Relaxed structures: Fm-3m Ag(100) on Ia-3 Mg3P2(110)

12 cells of Ag(100) on 1 of Mg3P2(110), with [05-1] along [1-1-1]; the film is strained by +3.6% and −2.3% in the plane and −0.9% along its normal. The learned potential PET-MAD placed the film on the substrate, for up to three pairs of terminations. DFT then relaxed up to 6 Å on each side of the interface, with the rest of the substrate held and the rest of the film rigid, and the same atoms of each slab alone.

The interface (Ag72Mg60P40), relaxed in r2SCAN+rVV10:
172
Lattice="10.365 0 0 -3.455 9.7722 0 0 0 44.8" pbc="T T F"
P 4.991 0.206 6.623
Mg 4.308 2.537 6.764
Mg 0.942 4.81 6.776
P 5.168 7.393 6.779
P 1.788 2.481 6.85
P -1.514 4.699 7.002
Mg 7.427 6.688 7.036
Mg 2.829 7.98 7.063
Mg -0.648 2.337 7.309
Mg 2.648 0.105 7.356
P 1.909 6.114 8.676
Mg 5.895 8.783 8.743
Mg 5.914 1.007 8.811
Mg 4.548 5.986 8.779
P -1.925 8.296 8.909
P 5.062 3.515 8.984
Mg 7.559 3.778 9.044
Mg 2.455 3.569 9.119
Mg -0.598 6.092 9.083
P 8.465 1.343 9.18
Mg -0.837 9.653 10.806
Mg 2.422 7.316 10.861
P 5.008 7.455 10.891
Mg -0.607 2.58 11.047
P 5.178 0.009 11.086
P -1.721 4.902 11.083
Mg 7.49 7.204 11.134
Mg 7.739 0.096 11.346
P 1.894 2.333 11.258
Mg 4.51 2.474 11.291
Mg 7.515 3.682 13.047
Mg 4.51 6.284 13.049
P -1.564 8.435 12.986
Mg -0.605 5.996 13.102
P 8.801 1.452 13.186
P 1.891 6.338 13.186
Mg 0.966 0.983 13.325
Mg 2.4 3.871 13.27
Mg 0.966 8.79 13.323
P 5.019 3.78 13.386
Mg 7.876 -0.001 15.026
P 8.474 5.002 15.102
Mg -2.626 7.52 15.081
Mg 4.284 2.156 15.247
P 1.727 2.443 15.302
P 5.182 7.329 15.302
Mg -0.829 2.73 15.356
Mg 2.626 7.139 15.523
P 1.891 9.657 15.502
Mg 5.944 4.887 15.577
P 8.801 1.106 17.218
Mg 1.055 1.015 17.333
Mg 2.489 3.903 17.279
Mg -0.966 5.869 17.281
P 5.019 3.434 17.418
P -1.891 8.32 17.418
Mg 0.605 8.662 17.502
Mg 6.305 1.204 17.556
P 1.564 6.223 17.617
Mg 5.855 8.374 17.555
Mg 9.31 2.413 19.312
P 1.564 2.558 19.334
Mg 6.081 4.79 19.258
P 5.182 0 19.533
P -1.728 4.886 19.533
Mg 2.85 7.458 19.479
Mg 4.06 2.314 19.588
P 5.346 7.214 19.733
Mg 0.829 4.982 19.809
Mg -2.4 7.36 19.754
P 5.361 3.547 21.428
Mg 1.054 1.383 21.498
Mg 0.596 8.558 21.514
Mg 6.315 1.094 21.562
P 8.803 1.453 21.647
P 1.889 6.34 21.657
Mg 5.856 8.76 21.727
Mg 7.884 3.897 21.777
Mg 4.404 5.854 21.783
P -1.896 8.668 21.845
P 5.003 0.105 23.55
Mg 4.268 2.606 23.469
Mg 1.011 4.893 23.518
P 1.734 2.443 23.728
Mg 7.722 7.045 23.69
P 5.174 7.31 23.747
P -1.526 4.792 23.929
Mg 2.642 7.633 23.851
Mg 9.555 2.269 23.983
Mg 2.484 0.005 24.092
Mg 5.98 0.972 25.704
P 1.937 6.058 25.75
Mg 5.924 8.791 25.693
P 5.014 3.348 25.793
Mg 4.617 5.918 25.817
P -1.982 8.304 25.846
Mg 2.447 3.493 25.934
Mg 7.582 3.844 25.937
Mg -0.612 6.2 25.907
P 8.469 1.316 26.035
Ag 7.292 6.562 27.711
Ag 3.911 1.762 27.93
Ag 10.098 0.748 28.045
Ag 0.941 7.304 28.019
Ag -1.212 9.168 28.006
Ag 5.62 4.224 28.119
Ag 3.096 5.55 28.148
Ag 4.846 7.893 28.131
Ag -0.954 4.732 28.213
Ag 2.59 9.655 28.236
Ag 7.771 2.335 28.267
Ag 1.394 3.102 28.341
Ag -1.119 6.923 30.019
Ag 6.963 8.478 30.03
Ag 3.506 3.616 30.143
Ag 0.595 9.312 30.112
Ag 8.094 0.256 30.157
Ag 1.745 1.097 30.154
Ag 5.771 1.989 30.16
Ag -0.593 2.725 30.238
Ag 7.489 4.441 30.174
Ag 1.12 5.243 30.151
Ag 5.214 6.05 30.157
Ag 2.869 7.622 30.175
Ag 3.758 1.556 32.139
Ag 7.245 6.48 32.11
Ag 0.859 7.259 32.149
Ag 10.095 0.699 32.161
Ag 7.774 2.347 32.161
Ag 1.463 3.185 32.157
Ag 5.485 4.009 32.176
Ag -0.854 4.837 32.151
Ag 3.169 5.618 32.153
Ag 4.923 8.053 32.158
Ag -1.422 8.864 32.152
Ag 2.602 9.691 32.159
Ag 8.077 0.33 34.175
Ag 1.743 1.144 34.175
Ag 5.774 1.959 34.175
Ag -0.56 2.773 34.175
Ag 3.47 3.587 34.175
Ag 7.501 4.402 34.175
Ag 1.167 5.216 34.175
Ag 5.198 6.03 34.175
Ag -1.136 6.845 34.175
Ag 2.895 7.659 34.175
Ag 6.925 8.473 34.175
Ag 0.591 9.288 34.175
Ag 10.089 0.736 36.205
Ag 3.755 1.55 36.205
Ag 7.786 2.365 36.205
Ag 1.452 3.179 36.205
Ag 5.483 3.994 36.205
Ag -0.851 4.808 36.205
Ag 3.179 5.622 36.205
Ag 7.21 6.437 36.205
Ag 0.876 7.251 36.205
Ag 4.907 8.065 36.205
Ag -1.427 8.88 36.205
Ag 2.604 9.694 36.205
Ag 8.073 0.33 38.19
Ag 1.739 1.145 38.19
Ag 5.77 1.959 38.19
Ag -0.565 2.773 38.19
Ag 3.466 3.588 38.19
Ag 7.497 4.402 38.19
Ag 1.163 5.216 38.19
Ag 5.194 6.031 38.19
Ag -1.14 6.845 38.19
Ag 2.89 7.659 38.19
Ag 6.921 8.474 38.19
Ag 0.587 9.288 38.19

The strained slab of Fm-3m Ag(100) alone (Ag72), relaxed in r2SCAN+rVV10:
72
Lattice="10.365 0 0 -3.455 9.7722 0 0 0 24" pbc="T T F"
Ag 10.087 0.726 6.992
Ag 3.753 1.54 6.992
Ag 7.784 2.355 6.992
Ag 1.45 3.169 6.992
Ag 5.48 3.983 6.992
Ag -0.854 4.798 6.992
Ag 3.177 5.612 6.992
Ag 7.208 6.426 6.992
Ag 0.874 7.241 6.992
Ag 4.905 8.055 6.992
Ag -1.43 8.869 6.992
Ag 2.601 9.684 6.992
Ag 8.072 0.318 8.969
Ag 1.738 1.133 8.969
Ag 5.769 1.947 8.969
Ag -0.566 2.761 8.969
Ag 3.465 3.576 8.969
Ag 7.496 4.39 8.969
Ag 1.162 5.204 8.969
Ag 5.193 6.019 8.969
Ag -1.141 6.833 8.969
Ag 2.889 7.647 8.969
Ag 6.92 8.462 8.969
Ag 0.586 9.276 8.969
Ag 10.088 0.725 10.98
Ag 3.754 1.539 10.98
Ag 7.785 2.354 10.98
Ag 1.45 3.168 10.98
Ag 5.481 3.982 10.98
Ag -0.853 4.797 10.98
Ag 3.178 5.611 10.98
Ag 7.209 6.426 10.98
Ag 0.875 7.24 10.98
Ag 4.905 8.054 10.98
Ag -1.429 8.869 10.98
Ag 2.602 9.683 10.98
Ag 8.073 0.317 13.012
Ag 1.739 1.132 13.012
Ag 5.77 1.946 13.012
Ag -0.564 2.76 13.012
Ag 3.467 3.575 13.012
Ag 7.498 4.389 13.012
Ag 1.163 5.204 13.012
Ag 5.194 6.018 13.012
Ag -1.14 6.832 13.012
Ag 2.891 7.646 13.012
Ag 6.922 8.461 13.012
Ag 0.588 9.275 13.012
Ag 10.086 0.724 15.042
Ag 3.752 1.538 15.042
Ag 7.782 2.352 15.042
Ag 1.448 3.167 15.042
Ag 5.479 3.981 15.042
Ag -0.855 4.795 15.042
Ag 3.176 5.61 15.042
Ag 7.207 6.424 15.042
Ag 0.872 7.238 15.042
Ag 4.903 8.053 15.042
Ag -1.431 8.867 15.042
Ag 2.6 9.681 15.042
Ag 8.069 0.318 17.026
Ag 1.735 1.132 17.026
Ag 5.766 1.946 17.026
Ag -0.568 2.761 17.026
Ag 3.463 3.575 17.026
Ag 7.494 4.389 17.026
Ag 1.159 5.204 17.026
Ag 5.19 6.018 17.026
Ag -1.144 6.832 17.026
Ag 2.887 7.647 17.026
Ag 6.918 8.461 17.026
Ag 0.584 9.275 17.026

The interface (Ag72Mg60P40), relaxed in r2SCAN+rVV10:
172
Lattice="10.365 0 0 -3.455 9.7722 0 0 0 44.8" pbc="T T F"
P 1.97 6.042 6.59
P -1.824 8.316 6.778
Mg 5.913 1.076 6.879
P 4.918 3.377 6.855
P 8.389 1.398 7.011
Mg 4.399 5.837 6.975
Mg 6.279 9.114 6.974
Mg -0.38 6.368 7.121
Mg 2.368 3.721 7.241
Mg 7.32 3.669 7.338
Mg -0.865 9.647 8.616
Mg 2.407 7.288 8.723
P 5.074 7.511 8.73
Mg -0.622 2.533 8.9
P -1.613 4.895 8.944
Mg 7.602 7.211 8.923
P 1.683 9.751 8.99
Mg 7.687 0.139 9.234
P 1.855 2.284 9.197
Mg 4.47 2.453 9.237
Mg 4.535 6.312 10.928
P -1.575 8.423 10.904
Mg 7.545 3.701 10.956
Mg -0.594 6.023 11.041
P 8.79 1.45 11.096
P 1.907 6.345 11.095
Mg 0.948 0.952 11.25
Mg 2.387 3.877 11.182
Mg 0.928 8.777 11.241
P 5.031 3.797 11.284
Mg 7.876 -0.001 12.925
P 8.474 5.002 13.001
Mg -2.626 7.52 12.979
Mg 4.284 2.156 13.146
P 1.727 2.443 13.2
P 5.182 7.329 13.2
Mg -0.829 2.73 13.255
Mg 2.626 7.139 13.421
P 1.891 9.657 13.4
Mg 5.944 4.887 13.476
P 8.801 1.106 15.116
Mg 1.055 1.015 15.232
Mg 2.489 3.903 15.177
Mg -0.966 5.869 15.179
P 5.019 3.434 15.316
P -1.891 8.32 15.316
Mg 0.605 8.662 15.4
Mg 6.305 1.204 15.455
P 1.564 6.223 15.516
Mg 5.855 8.374 15.453
Mg 9.31 2.413 17.211
P 1.564 2.558 17.232
Mg 6.081 4.79 17.156
P 5.182 0 17.432
P -1.728 4.886 17.432
Mg 2.85 7.458 17.377
Mg 4.06 2.314 17.486
P 5.346 7.214 17.632
Mg 0.829 4.982 17.707
Mg -2.4 7.36 17.653
P 5.346 3.549 19.348
Mg 1.055 1.398 19.411
Mg 0.605 8.568 19.409
Mg 6.305 1.11 19.463
P 8.801 1.452 19.548
P 1.891 6.338 19.548
Mg 5.855 8.757 19.632
Mg 7.876 3.904 19.685
Mg 4.421 5.869 19.686
P -1.891 8.666 19.747
Mg 4.273 2.622 21.416
Mg 0.922 4.912 21.379
P 5.006 0.12 21.467
P 1.721 2.462 21.606
Mg 7.749 7.016 21.601
P 5.187 7.332 21.636
Mg 2.632 7.638 21.715
Mg 9.537 2.263 21.883
P -1.585 4.749 21.901
Mg 2.477 0.018 21.965
Mg 4.499 5.872 23.617
P 1.889 6.027 23.573
Mg 5.961 8.786 23.597
Mg 5.908 0.984 23.664
P 5.009 3.429 23.746
Mg 2.373 3.538 23.816
P -1.886 8.278 23.776
Mg 7.501 3.778 23.95
P 8.437 1.321 23.951
Mg -0.591 6.066 23.986
P 4.995 7.379 25.562
Mg -0.855 9.571 25.676
P 1.795 2.152 25.766
Mg 2.434 7.216 25.754
Mg -0.656 2.493 25.852
Mg 7.484 7.186 25.914
P 1.704 9.736 25.937
Mg 4.306 2.559 26.029
P -1.703 4.873 25.963
Mg 7.806 0.013 26.055
Ag 0.031 0.038 27.976
Ag -0.524 4.143 28.148
Ag 3.486 4.914 28.102
Ag 5.185 7.309 28.068
Ag 4.027 0.802 28.215
Ag 8.136 1.663 28.249
Ag 1.794 2.554 28.176
Ag 7.45 5.592 28.157
Ag 1.159 6.488 28.206
Ag -1.211 8.12 28.152
Ag 2.811 8.904 28.214
Ag 5.763 3.266 28.282
Ag 7.17 7.723 30.115
Ag 4.909 9.344 30.119
Ag 2.002 0.407 30.154
Ag 6.062 1.209 30.209
Ag -0.23 2.074 30.166
Ag 3.74 2.855 30.2
Ag 7.802 3.672 30.234
Ag 1.441 4.489 30.203
Ag 5.486 5.336 30.178
Ag -0.874 6.112 30.207
Ag 3.185 6.926 30.162
Ag 0.817 8.524 30.206
Ag 6.905 9.768 32.146
Ag 4.03 0.808 32.189
Ag 8.081 1.611 32.183
Ag 1.737 2.437 32.211
Ag 5.76 3.265 32.204
Ag -0.566 4.076 32.214
Ag 3.466 4.901 32.179
Ag 7.483 5.719 32.198
Ag 1.163 6.525 32.21
Ag 5.186 7.351 32.197
Ag -1.18 8.147 32.194
Ag 2.885 8.955 32.176
Ag 2.019 0.411 34.219
Ag 6.05 1.225 34.219
Ag -0.284 2.039 34.219
Ag 3.747 2.854 34.219
Ag 7.777 3.668 34.219
Ag 1.443 4.482 34.219
Ag 5.474 5.297 34.219
Ag -0.86 6.111 34.219
Ag 3.171 6.926 34.219
Ag 7.202 7.74 34.219
Ag 0.867 8.554 34.219
Ag 4.898 9.368 34.219
Ag 0.001 0.002 36.249
Ag 4.032 0.817 36.249
Ag 8.062 1.631 36.249
Ag 1.728 2.446 36.249
Ag 5.759 3.26 36.249
Ag -0.575 4.074 36.249
Ag 3.456 4.888 36.249
Ag 7.487 5.703 36.249
Ag 1.152 6.517 36.249
Ag 5.183 7.332 36.249
Ag -1.151 8.146 36.249
Ag 2.88 8.96 36.249
Ag 2.015 0.411 38.234
Ag 6.046 1.225 38.234
Ag -0.288 2.04 38.234
Ag 3.743 2.854 38.234
Ag 7.773 3.668 38.234
Ag 1.439 4.483 38.234
Ag 5.47 5.297 38.234
Ag -0.864 6.111 38.234
Ag 3.167 6.926 38.234
Ag 7.198 7.74 38.234
Ag 0.863 8.554 38.234
Ag 4.894 9.369 38.234
